Relaxed crystal structures

Tl3Te2S4 (C2/c), relaxed in r2SCAN+rVV10:
{"group": "C2/c", "cell": {"a": 14.073, "b": 10.44, "c": 7.687, "beta": 114.92}, "sites": [["Tl", "4e", 0, 0.1313, 0.25], ["Tl", "8f", 0.1735, 0.3864, 0.498], ["Te", "8f", 0.1288, 0.2082, 0.8776], ["S", "8f", 0.0742, 0.3723, 0.0276], ["S", "8f", 0.1648, 0.0291, 0.0898]]}

TlAuTe3 (C2/c), relaxed in r2SCAN+rVV10:
{"group": "C2/c", "cell": {"a": 7.132, "b": 11.502, "c": 7.982, "beta": 100.18}, "sites": [["Tl", "4e", 0, 0.1749, 0.25], ["Au", "4e", 0, 0.4369, 0.25], ["Te", "4e", 0, 0.7758, 0.25], ["Te", "8f", 0.2522, 0.4354, 0.0475]]}

TlAuTe3 (P21/m), relaxed in r2SCAN+rVV10:
{"group": "P2_1/m", "cell": {"a": 6.489, "b": 9.653, "c": 5.15, "beta": 99.79}, "sites": [["Au", "2a", 0, 0, 0], ["Te", "2e", 0.1883, 0.25, 0.3819], ["Te", "4f", 0.6829, -0.0347, 0.2522], ["Tl", "2e", 0.234, 0.75, 0.323]]}

PbPtTe3 (P21/m), no spin, relaxed in r2SCAN+rVV10:
{"group": "P2_1/m", "cell": {"a": 6.415, "b": 8.259, "c": 5.5, "beta": 99.12}, "sites": [["Pt", "2a", 0, 0, 0], ["Te", "2e", 0.1376, 0.25, 0.2963], ["Te", "4f", 0.6607, -0.0176, 0.2064], ["Pb", "2e", 0.1997, 0.75, 0.3572]]}

Pd2TlTe (Pbcm), relaxed in r2SCAN+rVV10:
{"group": "Pbcm", "cell": {"a": 8.441, "b": 7.062, "c": 5.7}, "sites": [["Pd", "4c", 0.1204, 0.25, 0], ["Pd", "4c", 0.6364, 0.25, 0], ["Tl", "4d", 0.3809, 0.0974, 0.25], ["Te", "4d", 0.132, 0.5749, 0.25]]}

Pd2TlTe (P-6m2), relaxed in r2SCAN+rVV10:
{"group": "P-6m2", "cell": {"a": 4.088, "c": 5.824}, "sites": [["Pd", "2g", 0, 0, 0.2558], ["Tl", "1c", "1/3", "2/3", 0], ["Te", "1f", "2/3", "1/3", 0.5]]}

Pd2TlTe (Pmma), relaxed in r2SCAN+rVV10:
{"group": "Pmma", "cell": {"a": 5.837, "b": 4.231, "c": 6.888}, "sites": [["Pd", "2a", 0, 0, 0], ["Pd", "2d", 0, 0.5, 0.5], ["Tl", "2e", 0.25, 0, 0.3455], ["Te", "2f", 0.25, 0.5, 0.8325]]}

Y5Tl2Te2 (Cmce), relaxed in r2SCAN+rVV10:
{"group": "Cmce", "cell": {"a": 15.346, "b": 8.14, "c": 8.153}, "sites": [["Y", "4a", 0, 0, 0], ["Y", "16g", 0.1345, 0.1668, 0.3329], ["Tl", "8f", 0, 0.1329, 0.632], ["Te", "8d", 0.2034, 0, 0]]}

Tl3TaTe4 (I-43m), relaxed in r2SCAN+rVV10:
{"group": "I-43m", "cell": {"a": 8.3}, "sites": [["Tl", "6b", 0, 0.5, 0.5], ["Ta", "2a", 0, 0, 0], ["Te", "8c", 0.1814, 0.1814, 0.1814]]}

Tl3NbTe4 (I-43m), relaxed in r2SCAN+rVV10:
{"group": "I-43m", "cell": {"a": 8.287}, "sites": [["Tl", "6b", 0, 0.5, 0.5], ["Nb", "2a", 0, 0, 0], ["Te", "8c", 0.1822, 0.1822, 0.1822]]}

Tl3NbTe4 (I-43m), relaxed in r2SCANh:
{"group": "I-43m", "cell": {"a": 8.377}, "sites": [["Tl", "6b", 0, 0.5, 0.5], ["Nb", "2a", 0, 0, 0], ["Te", "8c", 0.1798, 0.1798, 0.1798]]}
